Relaxed structures from a DFT study of an In dangling bond (backed by two As and one O) near the interface of HfO2 on In-terminated InAs(001)

They can include metastable forms and reference structures, such as a clean host or a free molecule. Learned potentials proposed many of the starting structures, and made any amorphous part.

A reaction's end (As40H3Hf42In48O95, charge +1), relaxed in r2SCAN:
228
Lattice="12.2171 0 0 0 12.2171 0 -0.5656 0.4822 28.2393" pbc="T T T"
O 0.915 0.731 0.045
In 5.923 3.258 0.235
In 12.078 2.756 0.265
In 8.63 6.892 0.41
In 9.301 11.911 0.451
In 2.875 0.084 0.768
In 2.777 6.533 0.775
As 10.675 7.966 1.615
As 1.226 4.637 1.719
As 7.389 4.906 1.715
As 10.384 1.623 1.849
As 7.364 10.793 1.78
As 4.57 1.676 1.935
As 4.544 8.041 1.875
As 1.303 10.675 2.046
In 11.912 6.228 3.212
In 9.03 9.294 3.249
In 2.901 3.243 3.263
In 8.868 3.298 3.276
In 5.983 0.108 3.441
In 12.002 0.134 3.374
In 5.908 6.339 3.373
In 2.905 9.274 3.526
As 1.355 1.714 4.812
As 10.447 4.74 4.831
As 4.347 4.79 4.848
As 1.271 7.678 4.845
As 7.456 1.728 4.893
As 7.491 7.835 4.856
As 10.441 10.846 4.876
As 4.426 10.857 4.981
In 12.03 3.222 6.338
In 12.005 9.288 6.339
In 2.835 0.194 6.391
In 8.959 0.169 6.415
In 5.867 3.243 6.366
In 2.802 6.241 6.422
In 8.949 6.273 6.382
In 5.966 9.316 6.443
As 4.327 1.742 7.922
As 10.524 1.69 7.891
As 7.38 4.783 7.897
As 4.369 7.784 7.902
As 10.481 7.79 7.909
As 1.337 10.808 7.87
As 1.259 4.756 7.963
As 7.469 10.85 7.987
In 8.976 3.264 9.33
In 5.845 0.17 9.396
In 2.856 9.301 9.438
In 12.014 12.311 9.384
In 2.803 3.249 9.473
In 5.856 6.284 9.464
In 11.979 6.323 9.5
In 8.988 9.27 9.499
As 7.426 1.745 10.798
As 1.242 1.676 10.922
As 4.272 4.839 11.021
As 10.377 4.809 10.965
As 7.393 7.771 11.032
As 1.305 7.851 11.048
As 10.63 10.719 10.991
As 4.389 10.816 10.957
In 8.938 12.31 12.156
In 5.964 3.321 12.32
In 11.888 3.215 12.386
In 2.797 12.354 12.37
In 2.734 6.332 12.644
In 8.895 6.281 12.617
In 5.916 9.335 12.569
In -0.047 9.361 12.775
As 4.466 1.681 13.66
As 10.19 1.712 13.753
As 7.656 10.853 13.872
As 1.169 4.618 14.042
As 7.298 4.705 14.16
As 10.523 7.688 14.187
As 4.251 7.963 14.164
As 1.485 11.074 14.248
In 5.953 12.369 15.122
In 3.027 3.162 15.196
In 11.795 0.44 15.312
In 8.479 2.719 15.514
In 5.507 6.101 15.486
In 11.458 5.588 15.555
In 9.283 9.539 15.592
In 3.22 9.74 15.915
O 10.998 10.802 16.007
O 3.858 4.892 16.056
O 9.936 4.24 16.21
O 5.138 10.802 16.23
O 2.636 1.69 16.549
O 6.672 1.668 16.467
O -0.208 2.05 16.772
H 8.182 9.341 16.904
H 8.184 5.806 17.126
O 9.383 1.728 17.217
O 1.494 9.244 17.258
O 10.847 8.338 17.645
O 11.755 5.393 17.72
O 5.588 6.26 17.676
O 8.285 6.56 17.719
Hf 11.85 10.122 17.709
Hf 10.66 3.25 17.845
O 4.103 9.031 17.819
Hf 1.403 1.702 17.987
Hf 3.845 5.195 18.075
O 4.634 3.273 18.241
Hf 5.668 10.354 18.176
O 0.73 11.942 18.223
Hf 5.822 1.784 18.299
O 4.883 12.253 18.512
O 2.227 3.875 18.565
Hf 10.227 6.742 18.625
O 10.087 10.931 18.597
O 7.494 11.435 18.57
O 2.325 6.528 18.684
Hf 9.041 0.531 18.835
Hf 2.466 8.686 18.956
O 6.955 8.916 18.962
O 0.063 3.104 19.198
O 9.692 4.639 19.163
Hf 6.744 6.87 19.237
O 7.521 2.067 19.315
Hf 0.753 5.157 19.442
O 2.528 1.195 19.636
O 0.438 9.632 19.636
O 10.004 2.162 19.672
Hf 8.645 9.976 19.726
O 2.881 10.554 19.722
O 8.975 7.786 19.872
O 11.763 6.882 20.001
O 4.335 4.977 20.057
O 7.195 5.114 20.134
O 4.804 7.609 20.145
Hf 3.353 3.153 20.3
O 5.295 10.376 20.252
Hf 1.233 11.546 20.322
O 4.966 1.871 20.442
Hf 8.443 3.537 20.367
Hf 4.23 12.077 20.474
O 11.725 12.54 20.553
O 9.016 11.866 20.756
O 2.125 4.98 20.979
O 1.941 7.923 20.988
Hf 11.545 2.388 21.099
O 10.266 9.544 21.206
Hf 0.017 8.482 21.288
O -0.276 4.53 21.39
Hf 3.524 6.509 21.362
O 6.967 7.331 21.566
Hf 5.686 8.923 21.566
O 1.33 2.552 21.712
O 7.714 9.793 21.709
O 2.645 12.174 21.812
O 5.834 12.339 21.874
O 9.736 3.243 22.01
O 8.931 5.855 22.034
Hf 8.948 7.977 22.024
O 6.971 3.307 22.056
O 0.432 10.456 22.145
Hf 10.599 11.529 22.081
O 3.744 2.979 22.321
Hf 6.962 5.322 22.422
O 5.065 5.697 22.506
Hf 5.502 1.962 22.584
O 11.251 1.186 22.713
O 10.92 7.477 22.652
O 4.179 8.162 22.695
Hf 10.6 5.104 22.824
Hf 1.46 4.496 22.878
Hf 2.321 1.461 23.214
Hf 7.192 11.446 23.168
O 2.79 5.901 23.272
O 5.64 10.132 23.28
O 9.074 12.294 23.401
O 0.131 5.655 23.828
Hf 9.87 1.964 23.983
O 8.648 8.068 23.979
O 10.863 10.631 24.028
O 4.089 1.046 24.053
O 6.712 1.083 24.07
O 11.137 3.526 24.131
O 1.039 0.426 24.348
O 1.864 3.161 24.299
O 6.864 5.347 24.407
Hf 4.553 6.134 24.439
Hf 0.741 10.601 24.379
Hf 4.276 9.267 24.547
O 9.866 5.748 24.685
O 0.425 8.591 24.692
O 2.761 10.59 24.718
Hf 10.63 7.841 24.817
O 8.422 3.046 24.884
O 5.793 7.827 25.008
O 7.806 10.553 24.96
O 3.23 7.64 25.244
O 4.159 4.505 25.379
O 10.667 0.967 25.529
Hf 11.629 4.818 25.721
Hf 7.498 8.599 25.71
Hf 9.653 11.221 25.671
Hf 7.029 1.842 25.94
Hf 8.306 4.876 25.93
O 9.752 9.148 26.049
Hf 3.929 12.252 25.991
Hf 1.388 7.379 26.108
O 5.061 10.432 26.053
O 1.419 5.345 26.165
Hf 0.369 1.011 26.301
Hf 2.567 3.657 26.284
O 11.572 6.826 26.258
O 0.213 11.111 26.313
O 2.45 1.452 26.463
O 8.244 0.507 26.632
O 0.299 3.132 26.58
O 8.132 6.777 26.605
O 5.299 1.268 26.658
O 6.95 3.641 26.986
O 10.071 4.353 26.974
H 2.919 6.727 27.418
O 6.935 8.903 27.644
O 1.044 8.465 27.742
O 10.099 11.194 27.682
O 3.51 11.5 27.843
O 3.413 4.076 27.963
In -0.401 10.007 28.182
In 5.188 10.107 28.214

A reaction's end (As40H3Hf42In48O95, charge +1), relaxed in r2SCAN:
228
Lattice="12.2171 0 0 0 12.2171 0 -0.5656 0.4822 28.2393" pbc="T T T"
O 0.89 0.736 0.046
In 5.897 3.264 0.227
In 12.051 2.757 0.258
In 8.619 6.879 0.409
In 9.289 11.899 0.461
In 2.857 0.095 0.76
In 2.763 6.52 0.761
As 10.665 7.957 1.61
As 1.214 4.629 1.716
As 7.379 4.897 1.712
As 7.353 10.782 1.788
As 10.372 1.617 1.85
As 4.564 1.672 1.932
As 4.53 8.027 1.867
As 1.298 10.678 2.046
In 11.908 6.223 3.208
In 9.026 9.283 3.249
In 2.897 3.239 3.256
In 8.86 3.294 3.274
In 5.978 0.106 3.439
In 11.999 0.134 3.373
In 5.904 6.335 3.367
In 2.901 9.269 3.518
As 1.358 1.707 4.81
As 10.448 4.73 4.827
As 4.349 4.782 4.843
As 1.273 7.67 4.838
As 7.456 1.72 4.892
As 7.494 7.821 4.854
As 10.444 10.837 4.871
As 4.427 10.848 4.976
In 12.036 3.217 6.333
In 12.013 9.282 6.332
In 2.842 0.187 6.386
In 8.966 0.164 6.409
In 5.874 3.24 6.363
In 2.811 6.238 6.415
In 8.956 6.262 6.381
In 5.974 9.309 6.435
As 4.342 1.73 7.916
As 10.536 1.679 7.886
As 7.393 4.769 7.901
As 4.385 7.776 7.896
As 10.493 7.78 7.901
As 1.352 10.796 7.866
As 1.274 4.748 7.955
As 7.481 10.84 7.978
In 8.992 3.248 9.333
In 5.866 0.163 9.389
In 2.884 9.298 9.434
In 12.028 12.298 9.374
In 2.823 3.243 9.462
In 5.874 6.279 9.461
In 12.002 6.32 9.489
In 9 9.261 9.488
As 7.454 1.717 10.803
As 1.269 1.656 10.903
As 4.298 4.825 11.012
As 10.403 4.804 10.952
As 1.34 7.838 11.037
As 7.41 7.77 11.031
As 10.652 10.697 10.982
As 4.424 10.807 10.96
In 8.97 12.28 12.165
In 6.002 3.317 12.309
In 11.923 3.203 12.354
In 2.828 12.346 12.362
In 2.782 6.333 12.639
In 8.925 6.283 12.603
In 5.936 9.321 12.587
In -0.012 9.343 12.757
As 4.489 1.685 13.648
As 10.215 1.715 13.727
As 7.681 10.846 13.909
As 1.215 4.596 14.013
As 7.344 4.695 14.134
As 10.567 7.676 14.175
As 4.277 7.956 14.18
As 1.513 11.067 14.237
In 5.961 12.381 15.127
In 3.081 3.181 15.202
In 11.838 0.468 15.274
In 8.505 2.713 15.502
In 11.468 5.511 15.496
In 5.589 6.099 15.476
In 9.363 9.572 15.575
In 3.212 9.729 15.938
O 3.901 4.92 16.05
O 11.065 10.844 16.048
O 10.027 4.134 16.171
O 5.146 10.817 16.22
O 6.691 1.712 16.444
O 2.77 1.75 16.621
O -0.112 2.03 16.776
H 8.483 9.24 17.025
O 9.452 1.658 17.172
H -0.2 7.86 17.301
O 1.516 9.257 17.311
O 11.141 8.2 17.55
O 5.583 6.363 17.636
O 11.773 5.362 17.689
O 8.385 6.522 17.683
Hf 10.721 3.183 17.822
O 4.095 9.077 17.806
Hf -0.225 10.317 17.766
Hf 1.499 1.769 18.032
Hf 3.838 5.318 18.05
Hf 5.657 10.377 18.175
Hf 5.829 1.842 18.27
O 4.704 3.401 18.305
O 0.796 11.992 18.274
O 2.272 3.922 18.543
O 7.535 11.385 18.494
O 4.907 12.309 18.485
Hf 10.149 6.567 18.579
O 10.132 10.842 18.614
O 2.256 6.559 18.673
Hf 9.068 0.487 18.796
Hf 7.003 6.812 19.014
O 6.889 8.891 18.98
Hf 2.553 8.7 19.09
O 0.105 3.095 19.209
O 9.763 4.601 19.184
O 7.556 2.015 19.256
Hf 0.755 5.162 19.451
O 10.018 2.131 19.635
O 2.621 1.333 19.681
O 0.444 9.642 19.679
Hf 8.613 9.956 19.72
O 2.875 10.63 19.738
O 9.032 7.796 19.839
O 4.355 5.167 20.028
O 11.73 6.849 19.986
O 7.235 5.063 20.06
Hf 3.498 3.255 20.235
O 4.32 7.94 20.171
O 5.319 10.476 20.236
Hf 8.439 3.481 20.343
O 5.065 1.921 20.418
Hf 1.22 11.502 20.482
Hf 4.233 12.159 20.455
O 11.728 12.526 20.554
O 9 11.851 20.715
O 2.139 4.918 20.982
Hf 11.531 2.38 21.109
O 1.822 7.876 21.094
O 10.21 9.54 21.242
Hf -0.087 8.416 21.257
O -0.298 4.543 21.385
Hf 3.45 6.535 21.413
O 6.863 7.311 21.428
Hf 5.601 8.925 21.493
O 7.658 9.774 21.683
O 1.216 2.523 21.835
O 2.653 12.183 21.839
O 5.791 12.364 21.904
O 9.716 3.24 21.985
O 6.975 3.295 22.023
O 8.87 5.867 22.025
Hf 8.864 7.97 22.017
Hf 10.55 11.516 22.088
O 0.395 10.464 22.176
O 3.728 2.934 22.27
Hf 6.896 5.317 22.334
O 4.99 5.627 22.5
Hf 5.5 1.973 22.609
O 10.844 7.454 22.647
O 11.175 1.166 22.701
Hf 10.55 5.106 22.807
O 4.212 8.076 22.763
Hf 1.407 4.479 22.879
Hf 2.311 1.475 23.244
O 5.574 10.115 23.227
Hf 7.134 11.426 23.181
O 2.721 5.897 23.306
O 9.015 12.275 23.379
O 0.076 5.648 23.825
Hf 9.83 1.951 23.986
O 8.585 8.072 23.966
O 10.823 10.637 24.044
O 4.085 1.076 24.09
O 6.688 1.068 24.095
O 11.091 3.518 24.118
O 1.003 0.433 24.346
O 1.878 3.182 24.317
O 6.85 5.357 24.334
Hf 4.519 6.153 24.424
Hf 0.709 10.599 24.392
Hf 4.252 9.267 24.557
O 9.819 5.747 24.668
O 0.369 8.592 24.696
O 2.732 10.593 24.714
Hf 10.582 7.835 24.808
O 8.375 3.034 24.874
O 7.752 10.55 24.965
O 5.751 7.824 25.054
O 3.182 7.659 25.247
O 4.131 4.543 25.407
O 10.629 0.954 25.526
Hf 11.578 4.816 25.713
Hf 7.461 8.594 25.726
Hf 9.608 11.211 25.677
Hf 8.254 4.879 25.889
Hf 7.002 1.835 25.957
O 9.696 9.138 26.043
O 5.044 10.441 26.049
Hf 3.91 12.261 26.003
Hf 1.344 7.377 26.101
O 1.367 5.345 26.18
O 11.52 6.825 26.25
Hf 0.339 1.013 26.301
Hf 2.537 3.678 26.295
O 0.201 11.114 26.326
O 2.421 1.455 26.472
O 8.219 0.498 26.647
O 0.256 3.129 26.568
O 8.091 6.768 26.601
O 5.278 1.267 26.693
O 6.907 3.652 26.967
O 10.018 4.349 26.952
H 2.893 6.725 27.402
O 1.013 8.456 27.741
O 6.919 8.905 27.661
O 10.077 11.179 27.681
O 3.491 11.495 27.85
O 3.381 4.081 27.983
In -0.411 10.009 28.19
In 5.169 10.107 28.219

A reaction's end (As40H3Hf42In48O95, charge +1), relaxed in r2SCAN:
228
Lattice="12.2171 0 0 0 12.2171 0 -0.5656 0.4822 28.2393" pbc="T T T"
O 0.887 0.741 0.046
In 5.883 3.259 0.216
In 12.043 2.764 0.259
In 8.611 6.888 0.403
In 9.28 11.903 0.46
In 2.85 0.102 0.762
In 2.76 6.52 0.758
As 10.667 7.952 1.606
As 1.218 4.626 1.722
As 7.378 4.89 1.702
As 7.357 10.775 1.798
As 10.375 1.613 1.854
As 4.566 1.669 1.935
As 4.534 8.023 1.864
As 1.299 10.672 2.042
In 11.91 6.22 3.21
In 2.903 3.234 3.263
In 8.861 3.291 3.27
In 9.037 9.271 3.254
In 5.982 0.104 3.443
In 12.006 0.128 3.374
In 5.91 6.326 3.363
In 2.906 9.264 3.513
As 1.374 1.691 4.818
As 10.457 4.715 4.828
As 1.287 7.66 4.84
As 7.471 1.71 4.896
As 4.367 4.768 4.851
As 7.51 7.796 4.858
As 10.464 10.821 4.877
As 4.438 10.834 4.977
In 12.047 3.202 6.332
In 12.037 9.27 6.343
In 8.982 0.145 6.407
In 2.86 0.169 6.397
In 5.891 3.224 6.373
In 2.826 6.226 6.415
In 8.965 6.231 6.394
In 5.995 9.294 6.427
As 4.373 1.701 7.93
As 10.558 1.651 7.886
As 7.421 4.726 7.932
As 4.42 7.751 7.892
As 10.506 7.763 7.901
As 1.386 10.77 7.89
As 1.293 4.727 7.952
As 7.501 10.819 7.978
In 9.008 3.178 9.365
In 2.948 9.278 9.445
In -0.168 12.279 9.381
In 5.903 12.354 9.409
In 2.845 3.221 9.457
In 5.9 6.258 9.47
In 12.016 6.299 9.478
In 9.016 9.239 9.491
As 1.307 1.627 10.904
As 7.503 1.629 10.874
As 10.429 4.768 10.941
As 4.331 4.788 11.009
As 1.391 7.798 11.009
As 10.668 10.674 10.987
As 4.499 10.767 11
As 7.431 7.756 11.051
In 11.951 3.173 12.345
In 6.029 3.276 12.309
In 9.013 12.187 12.293
In 2.884 12.323 12.356
In 8.923 6.216 12.584
In 2.809 6.291 12.631
In 5.995 9.279 12.676
In 0.079 9.355 12.695
As 4.543 1.64 13.667
As 10.237 1.721 13.743
As 1.276 4.534 13.998
As 10.71 7.556 14.045
As 7.323 4.692 14.138
As 7.783 10.728 14.126
As 4.254 7.931 14.19
As 1.54 11.075 14.224
In 3.127 3.134 15.224
In 6.014 12.363 15.177
In 11.903 0.521 15.282
In 8.517 2.751 15.502
In 11.582 5.491 15.504
In 5.558 6.082 15.496
In 9.734 9.401 15.578
H 7.196 8.27 15.759
In 3.191 9.721 15.946
O 11.162 10.892 16.023
O 10.066 4.169 16.122
O 3.892 4.89 16.077
H 7.551 7.789 16.223
O 5.125 10.808 16.219
O 6.67 1.725 16.468
O 2.714 1.71 16.617
O -0.143 2.063 16.785
O 9.408 1.74 17.186
O 1.501 9.259 17.322
O 10.638 8.476 17.427
O 11.764 5.433 17.675
O 5.576 6.351 17.657
O 8.366 6.533 17.66
Hf 10.683 3.263 17.831
O 4.08 9.073 17.809
Hf -0.263 10.235 17.77
Hf 1.447 1.762 18.033
Hf 3.835 5.301 18.081
Hf 5.637 10.382 18.172
Hf 5.812 1.842 18.297
O 4.655 3.374 18.317
O 0.756 11.982 18.27
Hf 10.179 6.762 18.46
O 7.508 11.431 18.477
O 4.879 12.31 18.5
O 2.238 3.93 18.558
O 10.081 10.928 18.586
O 2.267 6.561 18.695
Hf 9.041 0.539 18.795
O 6.963 8.931 18.828
Hf 7.018 6.835 19.02
O 9.722 4.65 19.138
Hf 2.535 8.695 19.088
O 0.071 3.14 19.205
O 7.528 2.059 19.286
Hf 0.725 5.209 19.445
O 10.003 2.168 19.641
O 2.557 1.292 19.689
O 0.421 9.663 19.676
Hf 8.609 10 19.718
O 8.993 7.807 19.846
O 2.87 10.612 19.762
O 11.715 6.944 19.91
O 4.324 5.129 20.06
O 7.196 5.095 20.072
O 4.327 7.934 20.18
O 5.329 10.456 20.235
Hf 3.426 3.242 20.261
Hf 8.446 3.544 20.325
O 5.006 1.915 20.436
Hf 1.212 11.552 20.43
Hf 4.223 12.139 20.468
O 11.707 12.561 20.555
O 8.975 11.884 20.722
O 2.1 4.955 20.989
Hf 11.514 2.415 21.102
O 1.804 7.889 21.093
O 10.195 9.571 21.224
Hf -0.095 8.459 21.267
O -0.324 4.593 21.375
Hf 3.429 6.542 21.414
O 6.845 7.342 21.423
Hf 5.572 8.932 21.529
O 7.641 9.793 21.678
O 1.221 2.563 21.804
O 2.637 12.2 21.842
O 5.786 12.368 21.898
O 6.943 3.318 22.03
O 9.702 3.272 21.984
O 8.842 5.884 22.03
Hf 8.847 7.989 22.001
Hf 10.544 11.549 22.078
O 0.38 10.489 22.16
O 3.713 2.968 22.292
Hf 6.873 5.33 22.335
O 4.976 5.678 22.51
Hf 5.482 1.987 22.6
O 10.828 7.47 22.627
O 11.175 1.199 22.7
Hf 10.528 5.133 22.805
O 4.166 8.112 22.776
Hf 1.382 4.51 22.887
Hf 2.296 1.496 23.236
O 5.567 10.135 23.249
Hf 7.134 11.442 23.17
O 2.706 5.912 23.316
O 9.011 12.303 23.383
O 0.054 5.684 23.83
Hf 9.826 1.974 23.985
O 8.576 8.089 23.958
O 10.815 10.659 24.032
O 4.064 1.089 24.087
O 6.671 1.08 24.089
O 11.089 3.544 24.111
O 0.992 0.45 24.343
O 1.848 3.198 24.316
O 6.829 5.369 24.341
Hf 4.504 6.171 24.436
Hf 0.699 10.618 24.376
Hf 4.236 9.286 24.571
O 9.802 5.765 24.669
O 0.36 8.608 24.685
O 2.72 10.613 24.725
Hf 10.571 7.848 24.798
O 8.367 3.049 24.873
O 7.751 10.568 24.96
O 5.742 7.841 25.052
O 3.173 7.674 25.264
O 4.114 4.557 25.414
O 10.621 0.975 25.526
Hf 11.559 4.833 25.715
Hf 7.455 8.612 25.718
Hf 9.605 11.228 25.67
Hf 6.994 1.846 25.949
Hf 8.235 4.895 25.885
O 9.692 9.153 26.034
Hf 3.901 12.28 26.002
Hf 1.328 7.391 26.098
O 5.04 10.461 26.056
O 1.348 5.359 26.182
O 11.503 6.844 26.249
Hf 0.33 1.023 26.299
Hf 2.519 3.69 26.293
O 0.184 11.126 26.315
O 2.411 1.469 26.47
O 8.209 0.511 26.649
O 0.24 3.141 26.57
O 8.079 6.785 26.596
O 5.267 1.291 26.691
O 6.893 3.662 26.961
O 10.004 4.364 26.954
H 2.882 6.727 27.398
O 1.006 8.464 27.742
O 6.916 8.919 27.658
O 10.07 11.188 27.678
O 3.487 11.51 27.852
O 3.363 4.08 27.987
In -0.42 10.018 28.179
In 5.166 10.12 28.219

A reaction's end (As40H3Hf42In48O95, charge +1), relaxed in r2SCAN:
228
Lattice="12.2171 0 0 0 12.2171 0 -0.5656 0.4822 28.2393" pbc="T T T"
O 0.877 0.726 0.034
In 5.894 3.261 0.23
In 12.04 2.754 0.254
In 8.619 6.876 0.416
In 9.276 11.904 0.483
In 2.85 0.099 0.753
In 2.753 6.518 0.766
As 10.664 7.954 1.618
As 1.206 4.624 1.716
As 7.375 4.895 1.714
As 7.344 10.78 1.801
As 10.37 1.62 1.859
As 4.558 1.671 1.933
As 4.524 8.024 1.868
As 1.297 10.679 2.042
In 11.905 6.219 3.214
In 2.891 3.238 3.259
In 8.855 3.295 3.28
In 9.024 9.281 3.255
In 5.966 0.107 3.447
In 11.998 0.131 3.377
In 5.899 6.333 3.37
In 2.897 9.27 3.517
As 1.355 1.706 4.813
As 10.444 4.729 4.831
As 4.345 4.781 4.845
As 1.27 7.671 4.839
As 7.45 1.721 4.895
As 7.489 7.819 4.857
As 10.441 10.836 4.874
As 4.419 10.845 4.98
In 12.032 3.215 6.336
In 12.01 9.281 6.336
In 2.836 0.186 6.391
In 8.961 0.163 6.411
In 5.87 3.24 6.368
In 2.807 6.239 6.417
In 8.952 6.261 6.384
In 5.969 9.308 6.437
As 4.337 1.73 7.917
As 10.531 1.679 7.886
As 7.392 4.768 7.903
As 4.383 7.773 7.897
As 10.491 7.777 7.903
As 1.344 10.797 7.871
As 1.27 4.747 7.955
As 7.476 10.839 7.978
In 8.991 3.248 9.337
In 5.862 0.163 9.389
In 2.879 9.296 9.432
In 12.021 12.303 9.38
In 2.817 3.242 9.464
In 5.872 6.277 9.464
In 11.997 6.315 9.493
In 8.996 9.257 9.486
As 7.445 1.723 10.803
As 1.262 1.663 10.908
As 4.299 4.819 11.011
As 10.407 4.795 10.961
As 1.341 7.832 11.035
As 7.406 7.771 11.032
As 10.631 10.709 10.978
As 4.417 10.807 10.955
In 8.938 12.278 12.175
In 5.991 3.307 12.321
In 11.918 3.197 12.383
In 2.829 12.356 12.356
In 2.785 6.322 12.635
In 8.911 6.266 12.596
In 5.94 9.336 12.584
In -0.009 9.366 12.727
As 4.486 1.675 13.667
As 10.217 1.689 13.737
As 7.682 10.83 13.923
As 1.238 4.59 14.021
As 7.337 4.695 14.138
As 10.596 7.655 14.133
As 4.288 7.943 14.167
As 1.504 11.07 14.216
In 5.946 12.356 15.148
In 3.088 3.169 15.236
In 11.839 0.449 15.3
In 8.525 2.732 15.494
In 11.532 5.564 15.51
In 5.595 6.101 15.493
In 9.427 9.485 15.564
In 3.175 9.694 15.895
O 11.071 10.817 16.03
O 10.083 4.157 16.116
O 3.919 4.911 16.071
O 5.096 10.799 16.248
O 6.682 1.708 16.443
O 2.75 1.714 16.623
O -0.131 2.019 16.781
H 8.307 9.445 16.895
O 9.435 1.723 17.195
O 1.541 9.251 17.298
H 7.949 10.941 17.448
O 10.9 8.354 17.595
O 11.786 5.375 17.695
O 5.619 6.356 17.654
O 8.429 6.555 17.666
Hf -0.28 10.107 17.716
Hf 10.729 3.263 17.809
O 4.067 8.971 17.777
Hf 1.466 1.704 18.026
Hf 3.871 5.305 18.073
Hf 5.504 10.281 18.206
O 7.555 11.407 18.221
Hf 5.854 1.824 18.276
O 4.717 3.379 18.318
O 0.782 11.952 18.283
Hf 10.24 6.721 18.507
O 4.946 12.285 18.513
O 2.289 3.928 18.556
O 10.085 10.89 18.593
O 2.286 6.548 18.702
Hf 9.19 0.551 18.839
O 6.936 8.941 18.923
Hf 7.073 6.823 19.002
O 9.741 4.596 19.147
Hf 2.517 8.665 19.094
O 0.119 3.101 19.204
O 7.582 1.97 19.285
Hf 0.769 5.164 19.452
O 2.611 1.298 19.678
O 10.06 2.151 19.653
O 0.469 9.617 19.669
O 2.918 10.605 19.711
Hf 8.674 9.923 19.753
O 9.011 7.787 19.876
O 11.751 6.871 19.985
O 4.364 5.142 20.053
O 7.233 5.075 20.063
Hf 3.482 3.238 20.237
O 4.326 7.956 20.193
Hf 8.459 3.507 20.321
O 5.368 10.48 20.268
O 5.057 1.91 20.43
Hf 1.22 11.509 20.38
Hf 4.241 12.154 20.478
O 11.694 12.511 20.542
O 8.928 11.826 20.683
O 2.143 4.924 20.994
Hf 11.559 2.396 21.118
O 1.829 7.871 21.111
O 10.215 9.546 21.217
Hf -0.067 8.428 21.284
O -0.289 4.544 21.388
Hf 3.463 6.527 21.419
O 6.862 7.311 21.456
Hf 5.605 8.917 21.533
O 7.673 9.759 21.707
O 1.246 2.528 21.812
O 2.636 12.166 21.819
O 5.79 12.364 21.926
O 9.722 3.247 21.979
O 6.975 3.295 22.027
O 8.866 5.861 22.043
Hf 8.858 7.955 22.041
Hf 10.553 11.525 22.083
O 0.381 10.462 22.157
O 3.733 2.932 22.281
Hf 6.893 5.308 22.336
O 4.991 5.623 22.515
Hf 5.505 1.98 22.615
O 11.2 1.17 22.699
O 10.843 7.462 22.652
Hf 10.558 5.109 22.806
O 4.217 8.069 22.79
Hf 1.42 4.482 22.891
Hf 2.316 1.457 23.227
Hf 7.139 11.433 23.201
O 2.727 5.9 23.317
O 5.58 10.115 23.253
O 9.007 12.31 23.319
O 0.08 5.653 23.826
Hf 9.825 1.96 23.964
O 8.59 8.068 23.99
O 10.812 10.661 24.023
O 4.079 1.061 24.091
O 6.688 1.07 24.112
O 11.098 3.52 24.108
O 1.013 0.426 24.347
O 1.875 3.164 24.314
O 6.85 5.359 24.342
Hf 4.53 6.154 24.436
Hf 0.7 10.598 24.372
Hf 4.251 9.267 24.578
O 9.825 5.742 24.671
O 0.365 8.591 24.691
O 2.721 10.58 24.73
Hf 10.583 7.827 24.822
O 8.382 3.036 24.88
O 7.784 10.564 24.975
O 5.759 7.829 25.074
O 3.189 7.654 25.266
O 4.134 4.537 25.407
O 10.622 0.964 25.511
Hf 11.581 4.812 25.712
Hf 7.467 8.607 25.739
Hf 9.64 11.22 25.711
Hf 8.255 4.885 25.892
Hf 7.013 1.838 25.97
Hf 3.915 12.267 26.009
Hf 1.346 7.375 26.102
O 9.723 9.145 26.055
O 5.053 10.448 26.058
O 1.371 5.34 26.172
Hf 0.334 1.015 26.291
Hf 2.539 3.673 26.291
O 11.525 6.817 26.259
O 0.137 11.112 26.301
O 2.419 1.45 26.482
O 0.255 3.125 26.565
O 8.104 6.777 26.604
O 8.228 0.5 26.663
O 5.28 1.277 26.697
O 6.912 3.657 26.972
O 10.022 4.347 26.954
H 2.883 6.716 27.409
O 1.012 8.459 27.738
O 6.926 8.91 27.673
O 10.07 11.18 27.714
O 3.49 11.494 27.853
O 3.378 4.076 27.981
In -0.419 10.001 28.193
In 5.167 10.107 28.23
